Relaxed point defects in MgHgSi2P4 (I-4)

Each is one defect in a periodic cell, named by the atoms that it adds and removes. Nearby atoms may have rearranged, and its site needn't be the most stable one. Unless it was free, the lattice is the bulk crystal's, which may come from another functional.

One P vacancy (Hg6Mg6P23Si12, charge +3), relaxed in r2SCAN:
47
Lattice="2.8372 -8.5116 -5.2141 2.8372 8.5116 -5.2141 8.5116 -2.8372 5.2141" pbc="T T T"
Mg 5.692 -0.06 -10.361
Hg 5.584 -2.901 -7.811
P 4.267 4.542 -6.561
P 7.088 -4.535 -6.466
P 4.255 -1.199 -6.489
P 9.904 -1.204 -6.508
P 7.091 1.164 -6.516
Si 5.622 -5.669 -5.172
Mg 8.543 -2.883 -5.226
Si 5.705 -0.047 -5.226
Si 11.361 -0.028 -5.222
Mg 2.861 2.91 -5.201
P 6.863 -1.485 -3.974
P 4.529 1.435 -3.969
P 6.831 -7.07 -3.911
P 4.462 -4.218 -3.931
P 10.159 -4.238 -3.885
P 12.512 -1.471 -3.934
P 10.177 1.365 -3.913
P 4.551 7.018 -3.85
Hg 2.827 -5.705 -2.689
Si 5.67 -2.838 -2.656
Hg 8.577 -0.19 -2.674
Hg 2.701 0.085 -2.657
Si 5.702 -8.492 -2.611
Si 11.367 -2.853 -2.578
Hg 8.479 -5.634 -2.55
Si 5.445 2.444 -2.261
P 7.227 1.658 -1.379
P 9.922 -7.328 -1.274
P 4.362 -1.553 -1.331
P 9.943 3.97 -1.279
P 7.035 -3.935 -1.249
P 10.018 -1.667 -1.23
P 1.355 1.668 -1.232
Si 2.614 -2.386 -0.397
Mg 5.895 -5.847 -0.203
Mg 11.316 -5.662 -0.005
Si 8.519 -2.794 -0.001
Mg 5.698 0.098 0.044
Si 8.494 2.867 0.065
P 7.366 -1.328 1.245
P 9.632 -4.271 1.26
P 9.664 1.385 1.275
Si 8.478 -5.684 2.564
Si 8.502 0.031 2.641
Hg 5.967 -2.65 2.84

One P vacancy (Hg6Mg6P23Si12, charge -3), loosely relaxed in r2SCAN:
47
Lattice="2.8372 -8.5116 -5.2141 2.8372 8.5116 -5.2141 8.5116 -2.8372 5.2141" pbc="T T T"
Hg 5.854 -2.843 -7.881
Si 8.49 0.052 -7.772
Hg 5.591 2.914 -7.804
P 4.288 -1.2 -6.554
P 9.94 -1.133 -6.558
P 4.208 4.614 -6.509
P 7.097 1.286 -6.437
Si 5.775 -5.659 -5.257
Mg 8.576 -2.853 -5.305
Mg 2.877 -2.83 -5.196
Si 5.679 0.006 -5.24
Mg 2.929 2.852 -5.227
Mg 2.848 8.428 -5.236
Mg 7.887 3.297 -4.802
P 4.582 -4.23 -3.956
P 6.909 -1.452 -3.995
P 12.484 -1.418 -3.969
P 10.034 1.543 -4.037
P 4.675 7.07 -4
P 6.859 -7.1 -3.902
P 10.186 -4.267 -3.926
P 4.536 1.386 -3.91
Hg 7.993 5.415 -3.029
Hg 2.773 0.005 -2.693
Si 5.961 2.716 -2.69
Si 5.71 -2.78 -2.614
Si 11.364 -2.844 -2.62
Hg 8.546 0.021 -2.599
Si 11.248 2.826 -2.609
Hg 8.44 -5.6 -2.534
P 4.289 -1.577 -1.37
P 4.445 3.916 -1.374
P 9.965 -7.311 -1.266
P 9.976 -1.687 -1.269
P 9.844 4.024 -1.322
P 6.954 -4 -1.158
P 1.423 1.672 -1.238
P 7.072 1.488 -1.103
Si 8.441 -8.443 -0.01
Si 3.161 -3.019 -0.007
Si 8.497 -2.816 0.038
Si 8.547 2.775 0.012
Mg 5.681 -0.152 0.178
P 9.637 -4.32 1.263
P 9.754 1.404 1.327
P 7.41 -1.465 1.441
Si 8.559 0.007 2.632

One P vacancy (Hg6Mg6P23Si12, charge +1), loosely relaxed in r2SCAN:
47
Lattice="2.8372 -8.5116 -5.2141 2.8372 8.5116 -5.2141 8.5116 -2.8372 5.2141" pbc="T T T"
Mg 5.699 -0.016 -10.394
Hg 5.655 -2.848 -7.804
P 4.233 -1.186 -6.494
P 9.889 -1.181 -6.495
P 4.246 4.457 -6.494
P 7.12 1.198 -6.45
Si 5.704 -5.675 -5.275
Mg 8.499 -2.867 -5.214
Si 5.683 -0.031 -5.218
Mg 2.836 2.8 -5.194
Mg 8.344 2.917 -5.011
P 6.847 -7.103 -3.958
P 4.528 -4.25 -3.979
P 10.161 -4.244 -3.915
P 6.853 -1.464 -3.923
P 12.496 -1.445 -3.938
P 4.551 1.414 -3.92
P 10.146 1.447 -3.933
P 4.534 7.081 -3.895
Hg 2.857 -5.698 -2.672
Si 5.755 2.874 -2.717
Si 5.688 -8.478 -2.602
Hg 8.463 -5.663 -2.594
Si 5.681 -2.873 -2.617
Si 11.347 -2.849 -2.595
Hg 2.807 0.005 -2.631
Hg 8.526 -0.029 -2.604
Si 11.349 2.809 -2.605
P 4.331 4.002 -1.359
P 9.935 -7.331 -1.29
P 4.28 -1.705 -1.305
P 9.941 -1.696 -1.273
P 1.392 1.659 -1.3
P 7.101 1.692 -1.33
P 9.95 3.986 -1.285
P 6.995 -4.053 -1.204
Mg 5.641 0.039 -0.083
Si 8.502 -8.501 -0.008
Mg 11.34 -5.68 0.005
Si 8.493 -2.859 -0.007
Si 2.825 -2.83 -0.035
Si 8.486 2.842 0.01
P 7.349 -1.335 1.197
P 9.658 -4.29 1.293
P 9.682 1.407 1.27
Si 8.509 0.026 2.601
Hg 5.925 -2.642 2.798

One P vacancy (Hg6Mg6P23Si12, charge -1), loosely relaxed in r2SCAN:
47
Lattice="2.8372 -8.5116 -5.2141 2.8372 8.5116 -5.2141 8.5116 -2.8372 5.2141" pbc="T T T"
Hg 5.813 -2.87 -7.848
P 4.288 -1.202 -6.541
P 9.861 -1.161 -6.489
P 7.122 1.242 -6.463
P 4.225 4.529 -6.539
Si 5.741 -5.681 -5.285
Mg 8.511 -2.908 -5.232
Mg 2.849 -2.83 -5.224
Si 5.694 0.004 -5.245
Si 11.276 0.056 -5.199
Mg 2.903 2.824 -5.214
Mg 2.882 8.448 -5.164
Mg 7.815 3.302 -4.866
P 4.559 -4.235 -3.998
P 6.898 -1.443 -3.975
P 12.465 -1.442 -3.966
P 10.03 1.557 -4.023
P 4.644 7.026 -4
P 6.844 -7.119 -3.938
P 10.167 -4.287 -3.898
P 4.623 1.476 -3.949
Hg 2.816 -5.656 -2.678
Hg 2.829 0.108 -2.749
Si 6.006 2.796 -2.661
Si 11.313 2.806 -2.659
Si 5.648 -8.49 -2.621
Si 11.355 -2.866 -2.601
Si 5.683 -2.789 -2.645
Hg 8.55 0.017 -2.601
Hg 8.383 -5.622 -2.538
Hg 8.687 5.787 -2.334
P 4.229 -1.586 -1.454
P 4.42 3.913 -1.375
P 9.911 -7.325 -1.278
P 9.96 -1.698 -1.27
P 1.388 1.646 -1.277
P 9.928 3.931 -1.251
P 6.899 -4.019 -1.163
P 7.075 1.508 -1.136
Si 3.077 -2.99 -0.12
Si 8.475 -2.861 -0.018
Mg 5.599 -0.106 0.03
Si 8.492 2.74 0.059
P 9.65 -4.275 1.259
P 7.347 -1.413 1.289
P 9.722 1.366 1.334
Si 8.502 0.001 2.641

One P vacancy (Hg6Mg6P23Si12, charge +2, atomic moments summing to 0.4 μB), relaxed in r2SCAN:
47
Lattice="2.8372 -8.5116 -5.2141 2.8372 8.5116 -5.2141 8.5116 -2.8372 5.2141" pbc="T T T"
Mg 5.674 -0.032 -10.382
Hg 5.621 -2.922 -7.755
P 7.149 -4.534 -6.501
P 4.253 -1.193 -6.494
P 9.888 -1.2 -6.504
P 7.099 1.182 -6.485
P 4.247 4.513 -6.542
Si 5.671 -5.679 -5.231
Mg 8.519 -2.877 -5.205
Si 5.689 -0.035 -5.215
Si 11.346 -0.018 -5.228
Mg 2.861 2.847 -5.188
P 4.495 -4.236 -3.97
P 6.832 -7.083 -3.921
P 10.177 -4.247 -3.905
P 6.864 -1.464 -3.94
P 12.5 -1.453 -3.929
P 4.552 1.431 -3.939
P 10.162 1.381 -3.916
P 4.513 7.057 -3.858
Hg 2.85 -5.697 -2.691
Si 5.675 -2.857 -2.655
Hg 2.752 0.078 -2.699
Si 5.691 -8.477 -2.604
Hg 8.483 -5.649 -2.579
Si 11.359 -2.856 -2.583
Hg 8.527 -0.083 -2.59
Si 11.319 2.82 -2.647
Si 5.691 2.723 -2.524
P 9.927 -7.341 -1.287
P 9.982 -1.68 -1.251
P 4.332 -1.596 -1.338
P 7.133 1.612 -1.26
P 1.375 1.653 -1.264
P 9.944 3.964 -1.279
P 7.02 -3.989 -1.242
Si 2.624 -2.454 -0.336
Mg 5.741 -5.749 -0.017
Mg 11.327 -5.675 -0.017
Si 8.511 -2.829 -0.007
Mg 5.657 0.049 0.039
Si 8.497 2.827 0.039
P 7.361 -1.357 1.236
P 9.646 -4.29 1.264
P 9.685 1.384 1.283
Si 8.508 0.015 2.622
Hg 5.94 -2.661 2.834

One P vacancy (Hg6Mg6P23Si12, charge -2, atomic moments summing to 0.5 μB), loosely relaxed in r2SCAN:
47
Lattice="2.8372 -8.5116 -5.2141 2.8372 8.5116 -5.2141 8.5116 -2.8372 5.2141" pbc="T T T"
Hg 5.838 -2.865 -7.86
P 9.908 -1.171 -6.593
P 4.298 -1.203 -6.543
P 7.103 1.291 -6.409
P 4.263 4.617 -6.43
Si 5.767 -5.648 -5.262
Mg 8.555 -2.855 -5.273
Mg 2.878 -2.84 -5.215
Si 5.681 0 -5.223
Mg 2.923 2.844 -5.209
Mg 8.139 3.081 -4.781
P 6.902 -1.454 -3.969
P 12.495 -1.413 -3.951
P 10.109 1.476 -3.98
P 4.559 7.182 -3.989
P 6.856 -7.086 -3.91
P 10.195 -4.259 -3.933
P 4.572 -4.226 -3.949
P 4.553 1.403 -3.91
Hg 7.853 5.359 -3.115
Hg 2.773 0.035 -2.704
Si 5.968 2.71 -2.675
Si 5.642 -8.424 -2.561
Hg 2.777 -5.59 -2.586
Hg 8.453 -5.602 -2.555
Si 11.373 -2.853 -2.609
Si 5.707 -2.794 -2.597
Hg 8.542 -0.006 -2.571
Si 11.303 2.822 -2.593
P 4.303 -1.54 -1.38
P 4.449 3.924 -1.375
P 9.791 4.026 -1.419
P 9.958 -7.32 -1.286
P 9.984 -1.697 -1.255
P 1.423 1.694 -1.266
P 6.965 -4.018 -1.154
P 7.074 1.488 -1.103
Si 8.462 -8.492 -0.047
Si 3.082 -2.791 0.044
Si 8.501 -2.831 0.042
Si 8.541 2.782 -0.004
Mg 5.695 -0.133 0.191
P 9.663 -4.324 1.266
P 9.746 1.406 1.305
P 7.385 -1.505 1.45
Si 8.54 0.01 2.605
Mg 8.447 -2.861 5.105

One Mg vacancy (Hg6Mg5P24Si12, charge -2), loosely relaxed in r2SCAN:
47
Lattice="2.8372 -8.5116 -5.2141 2.8372 8.5116 -5.2141 8.5116 -2.8372 5.2141" pbc="T T T"
Hg 5.732 -2.745 -7.957
Si 8.488 -0.038 -7.867
Hg 5.594 2.744 -7.932
P 7.095 -4.496 -6.535
P 4.227 -1.177 -6.509
P 9.911 -1.173 -6.521
P 7.113 1.16 -6.511
P 4.269 4.483 -6.512
Si 5.646 -5.685 -5.266
Mg 8.521 -2.851 -5.243
Mg 2.836 -2.84 -5.202
Si 5.665 -0.002 -5.232
Si 11.356 -0.027 -5.191
Mg 2.849 2.849 -5.201
Mg 8.508 2.825 -5.216
P 12.559 -1.562 -4.087
P 4.458 7.221 -4.104
P 6.827 -7.107 -3.948
P 4.512 -4.252 -3.933
P 10.181 -4.246 -3.937
P 6.839 -1.45 -3.949
P 4.503 1.417 -3.915
P 10.19 1.448 -3.922
P 6.857 4.242 -3.916
Hg 8.51 -5.693 -2.635
Si 5.675 -2.844 -2.606
Si 11.371 -2.81 -2.645
Hg 8.51 0.003 -2.625
Si 5.679 2.839 -2.608
Hg 2.733 0.068 -2.532
Si 11.327 2.854 -2.538
Hg 8.602 5.597 -2.512
P 9.943 -7.342 -1.274
P 7.08 -4.006 -1.279
P 4.282 -1.661 -1.296
P 9.963 -1.666 -1.283
P 7.078 1.671 -1.278
P 1.277 1.601 -1.133
P 10.081 4.07 -1.117
Si 2.839 -2.818 0.015
Si 8.518 -2.83 0.012
Mg 5.679 -0.004 0.012
Si 8.55 2.854 -0.021
P 9.667 -4.288 1.293
P 7.352 -1.395 1.294
P 9.674 1.391 1.297
Si 8.543 -0.02 2.661

One Mg vacancy (Hg6Mg5P24Si12, charge -1, atomic moments summing to 0.5 μB), relaxed in r2SCAN:
47
Lattice="2.8372 -8.5116 -5.2141 2.8372 8.5116 -5.2141 8.5116 -2.8372 5.2141" pbc="T T T"
Hg 5.695 -2.773 -7.894
Hg 5.613 2.75 -7.948
P 7.111 -4.489 -6.518
P 4.223 -1.161 -6.51
P 9.912 -1.165 -6.539
P 7.104 1.164 -6.528
P 4.256 4.475 -6.521
Si 5.652 -5.678 -5.26
Mg 2.839 -2.839 -5.21
Mg 8.532 -2.835 -5.238
Si 5.668 0.001 -5.229
Si 11.345 -0.027 -5.185
Mg 2.84 2.843 -5.196
P 12.561 -1.559 -4.088
P 4.432 7.162 -4.066
P 6.834 -7.098 -3.951
P 4.514 -4.245 -3.937
P 10.188 -4.241 -3.942
P 6.845 -1.446 -3.95
P 4.509 1.429 -3.919
P 10.176 1.448 -3.93
P 6.852 4.253 -3.91
Si 5.644 -8.532 -2.672
Hg 8.519 -5.685 -2.624
Si 5.675 -2.837 -2.608
Si 11.369 -2.799 -2.648
Hg 8.514 -0.008 -2.621
Hg 2.746 0.066 -2.555
Si 5.68 2.842 -2.602
Si 11.331 2.846 -2.56
Hg 8.598 5.634 -2.551
P 9.938 -7.353 -1.26
P 7.08 -4.002 -1.279
P 4.277 -1.658 -1.299
P 9.96 -1.673 -1.278
P 7.083 1.671 -1.274
P 1.309 1.58 -1.128
P 10.068 4.068 -1.149
Mg 5.666 -5.678 -0.011
Si 2.834 -2.828 -0.021
Si 8.523 -2.836 0.016
Mg 5.678 -0.005 0.016
Si 8.55 2.846 -0.01
P 9.676 -4.29 1.295
P 7.363 -1.392 1.303
P 9.671 1.38 1.318
Si 8.539 -0.034 2.691

One Hg vacancy (Hg5Mg6P24Si12, charge -2), loosely relaxed in r2SCAN:
47
Lattice="2.8372 -8.5116 -5.2141 2.8372 8.5116 -5.2141 8.5116 -2.8372 5.2141" pbc="T T T"
Mg 5.64 0.104 -10.272
Hg 5.666 -2.815 -7.845
Si 8.502 -0.004 -7.785
P 6.99 1.188 -6.681
P 4.343 4.472 -6.687
P 7.118 -4.51 -6.505
P 4.196 -1.222 -6.452
P 9.922 -1.173 -6.47
Si 5.714 -0.002 -5.287
Mg 2.929 2.882 -5.344
Si 5.685 -5.647 -5.162
Mg 8.524 -2.853 -5.212
Mg 2.876 -2.926 -5.061
Si 11.365 -0.029 -5.143
P 6.848 -1.438 -3.957
P 4.524 1.436 -3.978
P 10.157 1.508 -3.979
P 6.834 4.24 -3.98
P 4.531 7.105 -3.954
P 6.866 -7.151 -3.936
P 10.184 -4.258 -3.917
P 4.489 -4.372 -3.777
P 12.542 -1.311 -3.733
Si 5.671 -2.859 -2.653
Hg 8.538 0.009 -2.667
Hg 8.508 -5.708 -2.587
Si 11.365 -2.834 -2.607
Hg 2.846 0.016 -2.632
Si 5.678 2.843 -2.634
Si 11.354 2.857 -2.563
Hg 8.479 5.658 -2.603
P 7.073 -3.994 -1.287
P 4.307 -1.658 -1.301
P 9.951 -1.667 -1.285
P 1.421 1.663 -1.253
P 7.087 1.68 -1.302
P 9.971 -7.354 -1.241
P 9.967 4.062 -1.23
Mg 5.582 -5.719 -0.146
Si 2.801 -2.844 -0.086
Si 8.509 -2.822 -0.002
Mg 5.702 -0.005 -0.014
Si 8.522 2.847 -0.001
P 9.703 1.371 1.247
P 9.659 -4.262 1.284
P 7.351 -1.395 1.301
Si 8.54 -0.002 2.634

One Hg vacancy (Hg5Mg6P24Si12, charge -1, atomic moments summing to 0.5 μB), loosely relaxed in r2SCAN:
47
Lattice="2.8372 -8.5116 -5.2141 2.8372 8.5116 -5.2141 8.5116 -2.8372 5.2141" pbc="T T T"
Mg 5.647 0.087 -10.304
Hg 5.665 -2.833 -7.845
Si 8.53 -0.03 -7.817
P 4.332 4.469 -6.691
P 7.047 1.168 -6.638
P 7.11 -4.51 -6.49
P 4.189 -1.239 -6.459
P 9.924 -1.176 -6.457
Si 5.668 -0.005 -5.281
Mg 2.919 2.879 -5.336
Si 5.682 -5.664 -5.16
Mg 8.518 -2.855 -5.208
Mg 2.855 -2.922 -5.062
Si 11.375 -0.008 -5.146
P 6.845 -1.427 -3.968
P 4.511 1.444 -3.972
P 10.149 1.497 -3.975
P 6.819 4.245 -3.969
P 4.519 7.096 -3.957
P 6.879 -7.146 -3.932
P 10.187 -4.257 -3.926
P 4.487 -4.366 -3.773
P 12.551 -1.345 -3.737
Hg 8.512 -5.694 -2.582
Si 5.666 -2.841 -2.643
Si 11.35 -2.846 -2.595
Hg 2.84 0.021 -2.633
Hg 8.531 0.007 -2.65
Si 5.67 2.841 -2.621
Hg 8.493 5.658 -2.623
P 9.974 -7.348 -1.25
P 7.086 -3.976 -1.297
P 9.95 -1.659 -1.285
P 4.301 -1.646 -1.302
P 1.42 1.659 -1.255
P 7.085 1.677 -1.301
P 9.97 4.051 -1.24
Mg 5.606 -5.667 -0.121
Si 2.805 -2.845 -0.098
Si 8.516 -2.811 0.001
Mg 5.707 -0.002 -0.014
Si 8.525 2.838 -0.005
P 9.705 1.37 1.246
P 9.661 -4.254 1.281
P 7.352 -1.389 1.303
Si 8.513 -5.649 2.628
Si 8.545 -0.001 2.632

One Si vacancy (Hg6Mg6P24Si11, charge -4), relaxed in r2SCAN:
47
Lattice="2.8372 -8.5116 -5.2141 2.8372 8.5116 -5.2141 8.5116 -2.8372 5.2141" pbc="T T T"
Si 8.519 0.002 -7.81
Hg 5.622 2.817 -7.717
Hg 5.857 -2.977 -7.643
P 4.261 -1.233 -6.578
P 9.907 -1.195 -6.493
P 7.108 1.123 -6.457
P 4.232 4.56 -6.443
Mg 8.442 -2.98 -5.309
Si 5.651 -5.565 -5.197
Si 5.577 -0.012 -5.195
Si 11.311 0.009 -5.21
Mg 2.839 8.494 -5.207
Mg 2.968 2.742 -5.126
Mg 8.369 2.905 -5.09
P 6.805 -7.105 -3.951
P 10.219 -4.286 -3.991
P 6.866 -1.474 -3.979
P 4.413 -4.227 -3.852
P 12.493 -1.45 -3.93
P 10.152 1.443 -3.924
P 4.73 1.514 -3.903
P 6.635 4.212 -3.878
P 4.522 7.12 -3.933
Hg 2.913 0.178 -2.852
Hg 8.482 -5.651 -2.67
Si 11.336 -2.891 -2.62
Si 5.653 -2.789 -2.611
Si 11.345 2.839 -2.59
Hg 8.389 0.043 -2.446
P 4.275 -1.546 -1.353
P 7.071 1.848 -1.369
P 9.941 -7.356 -1.29
P 7.028 -4.011 -1.269
P 9.97 -1.687 -1.287
P 1.389 1.663 -1.25
P 4.335 3.767 -1.277
P 9.951 3.999 -1.275
Mg 5.75 0.157 -0.124
Mg 11.337 -5.658 -0.009
Si 2.961 -2.794 0.002
Si 8.497 -2.826 -0.015
Si 8.552 2.686 -0.022
P 9.658 -4.258 1.282
P 7.335 -1.365 1.258
P 9.786 1.369 1.338
Hg 5.598 -2.933 2.371
Si 8.55 -0.006 2.609

One Si vacancy (Hg6Mg6P24Si11, charge -3, atomic moments summing to 0.5 μB), relaxed in r2SCAN:
47
Lattice="2.8372 -8.5116 -5.2141 2.8372 8.5116 -5.2141 8.5116 -2.8372 5.2141" pbc="T T T"
Si 8.508 -0.011 -7.799
Hg 5.866 -2.99 -7.705
Hg 5.627 2.823 -7.728
P 4.258 -1.251 -6.58
P 9.913 -1.197 -6.496
P 7.104 1.128 -6.466
P 4.228 4.543 -6.442
Mg 8.462 -2.936 -5.279
Si 5.641 -5.587 -5.184
Si 5.574 -0.007 -5.214
Si 11.317 0.002 -5.212
Mg 2.853 8.495 -5.206
Mg 2.971 2.734 -5.121
Mg 8.397 2.904 -5.136
P 10.205 -4.257 -3.961
P 6.841 -1.462 -3.976
P 6.786 -7.106 -3.931
P 4.421 -4.222 -3.863
P 12.505 -1.447 -3.933
P 4.745 1.506 -3.883
P 10.163 1.459 -3.941
P 6.687 4.181 -3.868
P 4.538 7.099 -3.939
Hg 2.916 0.171 -2.851
Hg 8.482 -5.664 -2.661
Si 11.347 -2.869 -2.609
Si 5.656 -2.799 -2.604
Hg 8.414 0.053 -2.565
Si 11.345 2.842 -2.584
P 4.248 -1.583 -1.355
P 9.935 -7.349 -1.287
P 7.05 -4.005 -1.28
P 9.963 -1.658 -1.293
P 1.393 1.665 -1.268
P 7.063 1.772 -1.277
P 9.946 4.022 -1.285
P 4.353 3.789 -1.23
Mg 5.658 0.102 -0.079
Mg 11.328 -5.656 -0.002
Si 2.956 -2.84 0.011
Si 8.5 -2.817 -0.017
Si 8.552 2.772 0.003
P 7.334 -1.351 1.246
P 9.656 -4.251 1.289
P 9.756 1.362 1.304
Hg 5.607 -2.9 2.362
Si 8.533 0.002 2.611

One interstitial P atom (Hg6Mg6P25Si12, charge -4, atomic moments summing to 0.3 μB), loosely relaxed in r2SCAN:
49
Lattice="2.8372 -8.5116 -5.2141 2.8372 8.5116 -5.2141 8.5116 -2.8372 5.2141" pbc="T T T"
Hg 5.721 -2.75 -7.95
Hg 5.886 2.784 -7.612
P 4.244 4.575 -6.635
P 7.154 -4.345 -6.528
P 4.314 -1.177 -6.483
P 7.322 1.008 -6.521
P 9.726 -0.66 -5.742
Si 5.586 -5.446 -5.359
Mg 2.994 2.826 -5.306
Mg 8.72 -2.896 -5.15
Si 5.774 -0.002 -5.194
Si 11.573 0.096 -4.896
P 6.632 3.86 -4.461
P 4.299 7.172 -4.343
P 6.699 -6.938 -4.177
P 4.46 -4.151 -3.921
P 6.934 -1.464 -3.911
P 4.578 1.418 -3.911
P 10.263 -4.359 -3.804
P 12.747 -1.449 -3.832
P 10.256 1.488 -3.74
Si 5.506 -8.487 -3.09
Hg 2.889 -0.015 -2.72
P 7.406 -9.475 -2.58
Si 11.472 -2.86 -2.64
Si 5.698 -2.788 -2.596
Si 5.776 2.934 -2.568
Hg 8.402 -5.825 -2.54
Hg 8.463 0.066 -2.485
Hg 7.399 5.068 -2.239
P 9.741 4.139 -1.466
P 1.42 1.78 -1.419
P 9.996 -7.423 -1.316
P 7.12 -3.963 -1.286
P 10.056 -1.687 -1.342
P 4.34 -1.613 -1.254
P 7.001 1.643 -1.134
Mg 11.328 -5.678 -0.065
Si 2.831 -2.842 -0.127
Mg 5.866 -5.787 -0.041
Si 8.611 -2.791 -0.018
Si 8.572 2.862 -0.038
Mg 5.678 -0.056 0.299
P 9.823 1.409 1.128
P 9.706 -4.291 1.254
P 7.442 -1.52 1.323
Si 8.563 0.046 2.421
Si 8.476 -5.538 2.7
Mg 8.334 -2.686 4.847

One interstitial Mg atom (Hg6Mg7P24Si12, charge +2), relaxed in r2SCAN:
49
Lattice="2.8372 -8.5116 -5.2141 2.8372 8.5116 -5.2141 8.5116 -2.8372 5.2141" pbc="T T T"
Mg 5.679 0.016 -10.401
Hg 5.595 -2.679 -7.952
Si 8.522 -0.022 -7.792
Hg 5.663 2.833 -7.822
P 7.074 -4.484 -6.547
P 4.218 -1.163 -6.468
P 9.975 -1.148 -6.53
P 7.125 1.172 -6.507
P 4.233 4.482 -6.494
Si 5.594 -5.689 -5.265
Mg 8.52 -2.699 -5.271
Mg 2.857 -2.82 -5.159
Si 5.678 0.021 -5.233
Si 11.353 -0.004 -5.175
Mg 2.846 2.845 -5.198
Mg 8.493 2.822 -5.196
Mg 8.512 -5.667 -4.909
P 6.793 -7.15 -3.984
P 4.543 7.122 -3.953
P 4.499 -4.268 -3.939
P 10.229 -4.198 -3.95
P 6.812 -1.439 -3.949
P 12.508 -1.447 -3.905
P 4.505 1.428 -3.942
P 10.177 1.446 -3.925
P 6.848 4.248 -3.941
Hg 8.578 -0.121 -2.725
Hg 2.815 -0.002 -2.659
Si 5.677 2.841 -2.665
Si 5.653 -2.852 -2.64
Si 11.363 2.83 -2.589
Si 11.35 -2.799 -2.548
Hg 8.507 -5.677 -2.162
P 4.232 -1.703 -1.349
P 1.369 1.639 -1.327
P 7.116 1.656 -1.323
P 9.989 4.037 -1.292
P 10.009 -7.372 -1.205
P 7.018 -3.957 -1.231
P 9.946 -1.657 -1.241
Mg 5.661 -0.145 -0.075
Si 2.835 -2.856 -0.024
Si 8.508 -2.823 0.027
Si 8.59 2.862 -0.025
P 9.658 -4.285 1.275
P 7.336 -1.393 1.282
P 9.684 1.403 1.287
Hg 5.69 -2.861 2.585
Si 8.505 0.004 2.595

One interstitial Hg atom (Hg7Mg6P24Si12, charge +2), relaxed in r2SCAN:
49
Lattice="2.8372 -8.5116 -5.2141 2.8372 8.5116 -5.2141 8.5116 -2.8372 5.2141" pbc="T T T"
Mg 5.731 -0.006 -10.348
Hg 5.715 -2.825 -7.806
Hg 5.703 2.809 -7.766
P 7.173 -4.51 -6.459
P 4.313 -1.154 -6.461
P 7.187 1.198 -6.457
P 9.965 -1.157 -6.449
P 4.334 4.519 -6.449
Mg 2.926 -2.868 -5.285
Mg 8.595 -2.849 -5.182
Si 5.762 0.004 -5.192
Mg 2.922 2.846 -5.172
Si 5.679 -5.556 -5.056
P 6.888 -7.054 -3.881
P 10.256 -4.231 -3.892
P 6.911 -1.448 -3.929
P 12.577 -1.434 -3.895
P 4.594 1.44 -3.869
P 10.245 1.411 -3.909
P 6.96 4.305 -3.942
P 4.572 7.12 -3.874
P 4.493 -4.16 -3.833
Hg 2.565 -0.179 -2.758
Hg 8.62 -0.075 -2.659
Si 5.737 -8.504 -2.56
Hg 8.604 -5.65 -2.584
Si 5.736 -2.777 -2.574
Si 11.423 -2.829 -2.565
Si 5.802 2.931 -2.642
Si 11.379 2.775 -2.537
Hg 8.52 5.636 -2.434
P 10.013 -7.368 -1.281
P 7.102 -3.996 -1.278
P 4.329 -1.574 -1.261
P 7.206 1.698 -1.332
P 10.029 -1.669 -1.23
Mg 4.306 1.138 -1.235
P 1.497 1.685 -1.173
P 10.029 3.987 -1.213
Si 8.591 -8.517 0.028
Mg 5.765 -5.68 0.032
Si 8.579 -2.88 -0.024
Si 2.9 -2.777 0.04
Hg 6.21 -0.212 0.06
Si 8.592 2.84 0.073
P 9.64 -4.458 1.173
P 9.751 1.377 1.32
P 7.537 -1.597 1.506
Si 8.625 0 2.677

One interstitial Hg atom (Hg7Mg6P24Si12, charge +1, atomic moments summing to 0.4 μB), loosely relaxed in r2SCAN:
49
Lattice="2.8372 -8.5116 -5.2141 2.8372 8.5116 -5.2141 8.5116 -2.8372 5.2141" pbc="T T T"
Hg 5.745 -2.816 -7.778
P 7.201 -4.502 -6.475
P 9.962 -1.155 -6.472
P 4.32 -1.128 -6.482
P 7.186 1.214 -6.485
P 4.309 4.512 -6.466
Mg 2.939 -2.862 -5.319
Mg 2.884 -8.514 -5.181
Mg 8.592 -2.837 -5.177
Si 5.763 0.028 -5.199
Mg 2.919 2.837 -5.158
Si 5.721 -5.56 -5.088
P 6.95 4.316 -3.991
P 6.905 -7.038 -3.883
P 10.261 -4.229 -3.903
P 4.502 -4.13 -3.878
P 6.916 -1.426 -3.937
P 12.586 -1.423 -3.92
P 4.602 1.446 -3.863
P 10.21 1.391 -3.916
P 4.567 7.135 -3.909
Hg 2.532 -0.236 -2.676
Si 5.82 2.939 -2.659
Si 5.735 -8.494 -2.581
Hg 2.878 -5.663 -2.585
Si 5.721 -2.751 -2.596
Si 11.43 -2.816 -2.588
Hg 8.553 -0.024 -2.572
Si 11.367 2.764 -2.576
Hg 8.619 -5.633 -2.536
Hg 8.487 5.59 -2.43
P 10.028 -7.384 -1.299
P 7.106 -3.965 -1.299
P 10.035 -1.661 -1.253
P 4.338 -1.576 -1.271
P 7.113 1.679 -1.286
Mg 4.426 1.064 -1.245
P 1.536 1.676 -1.182
P 10.015 3.958 -1.228
Si 8.583 -8.511 0.012
Mg 5.777 -5.663 0.002
Si 8.604 -2.886 -0.039
Si 2.887 -2.766 -0.005
Si 8.566 2.812 0.058
Hg 6.024 -0.217 0.493
P 9.655 -4.481 1.141
P 9.751 1.386 1.326
P 7.632 -1.678 1.561
Si 8.66 -0.023 2.681
